Relaxed structures from a DFT study of W at the Σ11 (113)[1-10] symmetric tilt grain boundary in fcc Cu

They can include metastable forms and reference structures, such as a clean host or a free molecule. Learned potentials proposed many of the starting structures, and made any amorphous part.

A bicrystal and its third vector (Cu175W), relaxed in r2SCAN:
176
Lattice="5.0567 -8.3857 0.0001 5.0567 8.3857 0.0001 0.0005 0 24.0594" pbc="T T T"
Cu 5.702 -6.261 0
Cu 1.91 -2.07 0
Cu 4.439 -2.073 0
Cu 6.964 -2.073 0
Cu 3.173 2.122 0
Cu 5.702 2.123 0
Cu 8.23 2.122 0
Cu 4.436 6.316 0
Cu 3.174 -3.991 1.195
Cu 5.702 -3.989 1.197
Cu 1.908 0.204 1.196
Cu 4.434 0.203 1.194
Cu 6.97 0.204 1.194
Cu 9.495 0.204 1.196
Cu 3.172 4.395 1.195
Cu 5.702 4.397 1.196
Cu 4.437 -5.906 2.204
Cu 3.174 -1.714 2.204
Cu 5.702 -1.712 2.206
Cu 8.229 -1.714 2.204
Cu 1.909 2.479 2.204
Cu 4.437 2.478 2.207
Cu 6.966 2.478 2.207
Cu 5.702 6.67 2.204
Cu 4.438 -3.616 3.331
Cu 6.965 -3.615 3.331
Cu 0.645 0.576 3.327
Cu 3.173 0.574 3.331
Cu 5.702 0.576 3.317
Cu 8.231 0.574 3.331
Cu 4.435 4.767 3.328
Cu 6.969 4.767 3.328
Cu 5.702 -5.53 4.375
Cu 1.91 -1.339 4.372
Cu 4.439 -1.335 4.378
Cu 6.965 -1.335 4.379
Cu 3.17 2.856 4.378
Cu 5.702 2.858 4.376
Cu 8.233 2.856 4.378
Cu 4.437 7.047 4.372
Cu 3.176 -3.236 5.476
Cu 5.702 -3.241 5.48
Cu 1.908 0.952 5.474
Cu 4.444 0.957 5.465
Cu 6.96 0.957 5.465
Cu 9.496 0.952 5.474
Cu 3.171 5.149 5.476
Cu 5.702 5.146 5.472
Cu 4.436 -5.146 6.537
Cu 6.967 -5.146 6.537
Cu 0.645 -0.959 6.529
Cu 3.176 -0.955 6.533
Cu 5.702 -0.956 6.537
Cu 8.228 -0.955 6.534
Cu 4.438 3.239 6.533
Cu 6.966 3.239 6.533
Cu 5.702 -7.044 7.622
Cu 1.911 -2.858 7.631
Cu 4.44 -2.855 7.642
Cu 6.964 -2.855 7.642
Cu 3.182 1.334 7.618
Cu 5.702 1.331 7.632
Cu 8.222 1.334 7.618
Cu 4.436 5.527 7.631
Cu 3.169 -4.766 8.683
Cu 5.702 -4.767 8.688
Cu 1.908 -0.578 8.671
Cu 4.438 -0.573 8.69
Cu 6.966 -0.573 8.69
Cu 9.496 -0.578 8.671
Cu 3.179 3.619 8.683
Cu 5.702 3.607 8.678
Cu 4.426 -6.685 9.783
Cu 3.167 -2.47 9.81
Cu 5.702 -2.476 9.817
Cu 8.237 -2.469 9.81
Cu 1.922 1.701 9.783
Cu 4.445 1.712 9.81
Cu 6.96 1.712 9.81
Cu 5.702 5.883 9.793
Cu 4.43 -4.396 10.824
Cu 6.975 -4.396 10.824
Cu 0.645 -0.261 10.81
Cu 3.168 -0.196 10.832
Cu 5.702 -0.206 10.832
Cu 8.235 -0.196 10.832
Cu 4.448 3.993 10.825
Cu 6.956 3.993 10.825
W 5.703 -6.384 12.03
Cu 1.911 -2.136 12.03
Cu 4.433 -2.114 12.03
Cu 6.972 -2.114 12.03
Cu 3.209 2.099 12.03
Cu 5.703 2.065 12.03
Cu 8.197 2.098 12.03
Cu 4.438 6.249 12.03
Cu 4.431 -4.396 13.236
Cu 6.976 -4.396 13.236
Cu 0.647 -0.261 13.249
Cu 3.17 -0.196 13.228
Cu 5.703 -0.206 13.228
Cu 8.237 -0.196 13.228
Cu 4.449 3.993 13.235
Cu 6.958 3.993 13.235
Cu 3.168 -2.469 14.25
Cu 5.703 -2.476 14.243
Cu 8.238 -2.47 14.25
Cu 4.427 -6.685 14.277
Cu 1.923 1.701 14.277
Cu 4.446 1.712 14.25
Cu 6.961 1.712 14.25
Cu 5.703 5.883 14.267
Cu 3.17 -4.766 15.377
Cu 5.703 -4.767 15.372
Cu 1.909 -0.578 15.388
Cu 4.439 -0.573 15.369
Cu 6.967 -0.573 15.37
Cu 9.497 -0.578 15.388
Cu 3.179 3.619 15.377
Cu 5.703 3.607 15.381
Cu 5.703 -7.044 16.438
Cu 1.912 -2.858 16.428
Cu 4.441 -2.855 16.418
Cu 6.965 -2.855 16.418
Cu 3.183 1.334 16.441
Cu 5.703 1.331 16.428
Cu 8.223 1.334 16.442
Cu 4.437 5.527 16.428
Cu 4.438 -5.146 17.522
Cu 6.968 -5.146 17.523
Cu 0.646 -0.959 17.53
Cu 3.177 -0.955 17.526
Cu 5.703 -0.956 17.523
Cu 8.229 -0.955 17.526
Cu 4.439 3.239 17.526
Cu 6.967 3.239 17.526
Cu 3.177 -3.236 18.583
Cu 5.703 -3.241 18.579
Cu 1.909 0.952 18.585
Cu 4.445 0.957 18.595
Cu 6.961 0.957 18.595
Cu 9.497 0.952 18.585
Cu 3.172 5.149 18.583
Cu 5.703 5.146 18.588
Cu 5.703 -5.53 19.684
Cu 1.911 -1.339 19.687
Cu 4.44 -1.335 19.681
Cu 6.966 -1.335 19.681
Cu 3.171 2.856 19.682
Cu 5.703 2.858 19.684
Cu 8.234 2.856 19.682
Cu 4.438 7.047 19.687
Cu 4.439 -3.615 20.729
Cu 6.966 -3.615 20.729
Cu 0.646 0.576 20.732
Cu 3.174 0.574 20.728
Cu 5.703 0.576 20.743
Cu 8.232 0.574 20.728
Cu 4.436 4.767 20.732
Cu 6.97 4.767 20.732
Cu 4.438 -5.906 21.855
Cu 3.175 -1.714 21.856
Cu 5.703 -1.712 21.854
Cu 8.23 -1.714 21.856
Cu 1.91 2.479 21.855
Cu 4.438 2.478 21.853
Cu 6.967 2.478 21.853
Cu 5.703 6.67 21.856
Cu 3.175 -3.991 22.864
Cu 5.703 -3.989 22.862
Cu 1.909 0.204 22.864
Cu 4.435 0.204 22.866
Cu 6.971 0.204 22.866
Cu 9.496 0.204 22.863
Cu 3.173 4.395 22.864
Cu 5.703 4.397 22.864

A bicrystal and its third vector (Cu65W), relaxed in r2SCAN:
66
Lattice="3.7926 -4.1928 -0.0002 3.7926 4.1928 -0.0002 -0.0011 0 24.1694" pbc="T T T"
Cu 1.904 -2.065 0.001
Cu 4.43 -2.067 0.001
Cu 3.164 2.128 0.001
Cu 1.899 0.207 1.198
Cu 4.429 0.206 1.196
Cu 6.959 0.207 1.198
Cu 3.166 -1.711 2.211
Cu 5.693 -1.711 2.21
Cu 4.43 2.479 2.212
Cu 0.637 0.575 3.34
Cu 3.162 0.577 3.333
Cu 5.696 0.577 3.333
Cu 1.903 -1.334 4.39
Cu 4.429 -1.337 4.386
Cu 3.163 2.859 4.39
Cu 3.164 -3.235 5.49
Cu 1.902 0.958 5.49
Cu 4.429 0.952 5.473
Cu 4.429 3.237 6.547
Cu 3.167 -0.95 6.557
Cu 5.691 -0.95 6.557
Cu 4.429 -2.864 7.647
Cu 3.17 1.338 7.644
Cu 5.689 1.338 7.644
Cu 1.902 -0.579 8.706
Cu 4.429 -0.578 8.713
Cu 6.957 -0.579 8.705
Cu 3.156 -2.482 9.825
Cu 1.91 1.711 9.825
Cu 4.429 1.691 9.826
Cu 0.637 -0.248 10.85
Cu 3.158 -0.196 10.881
Cu 5.701 -0.196 10.88
W 4.43 -2.193 12.085
Cu 3.183 2.095 12.085
Cu 5.676 2.095 12.085
Cu 0.637 -0.248 13.321
Cu 3.158 -0.196 13.29
Cu 5.701 -0.196 13.29
Cu 3.156 -2.482 14.346
Cu 1.91 1.711 14.346
Cu 4.43 1.691 14.344
Cu 1.902 -0.579 15.465
Cu 4.43 -0.578 15.458
Cu 6.957 -0.579 15.465
Cu 4.43 -2.864 16.524
Cu 3.17 1.338 16.527
Cu 5.689 1.338 16.527
Cu 3.167 -0.95 17.614
Cu 5.692 -0.95 17.614
Cu 4.43 3.237 17.624
Cu 3.164 -3.235 18.681
Cu 1.903 0.958 18.68
Cu 4.429 0.952 18.698
Cu 1.904 -1.334 19.781
Cu 4.429 -1.337 19.784
Cu 3.163 2.859 19.781
Cu 0.637 0.575 20.831
Cu 3.162 0.577 20.838
Cu 5.697 0.577 20.838
Cu 3.166 -1.711 21.96
Cu 5.693 -1.711 21.96
Cu 4.429 2.479 21.958
Cu 1.9 0.207 22.973
Cu 4.43 0.206 22.975
Cu 6.96 0.207 22.973

A bicrystal and its third vector (Cu43W), relaxed in r2SCAN:
{"group": "Pm", "cell": {"a": 4.379, "b": 24.174, "c": 5.057, "beta": 106.78}, "sites": [["Cu", "1a", 0.4952, 0, 0.747], ["Cu", "1a", 0.4954, 0, 0.2461], ["Cu", "1b", 0.4822, 0.5, 0.2504], ["Cu", "2c", 0.0401, 0.45, 0.3848], ["Cu", "2c", 0.0602, 0.4487, 0.8866], ["Cu", "2c", 0.1347, 0.3598, 0.6562], ["Cu", "2c", 0.1382, 0.3595, 0.1588], ["Cu", "2c", 0.2271, 0.2706, 0.93], ["Cu", "2c", 0.2271, 0.2706, 0.4301], ["Cu", "2c", 0.3191, 0.1813, 0.7027], ["Cu", "2c", 0.3196, 0.1812, 0.2033], ["Cu", "2c", 0.41, 0.0914, 0.9753], ["Cu", "2c", 0.4105, 0.0912, 0.4757], ["Cu", "2c", 0.5879, 0.406, 0.5197], ["Cu", "2c", 0.5967, 0.4051, 0.0237], ["Cu", "2c", 0.6801, 0.3159, 0.7933], ["Cu", "2c", 0.6812, 0.3151, 0.2936], ["Cu", "2c", 0.7725, 0.2265, 0.5672], ["Cu", "2c", 0.7726, 0.2263, 0.0654], ["Cu", "2c", 0.8637, 0.1379, 0.3391], ["Cu", "2c", 0.8643, 0.1375, 0.8388], ["Cu", "2c", 0.953, 0.0495, 0.1115], ["Cu", "2c", 0.9532, 0.0494, 0.6108], ["W", "1b", 0.53, 0.5, 0.7626]]}
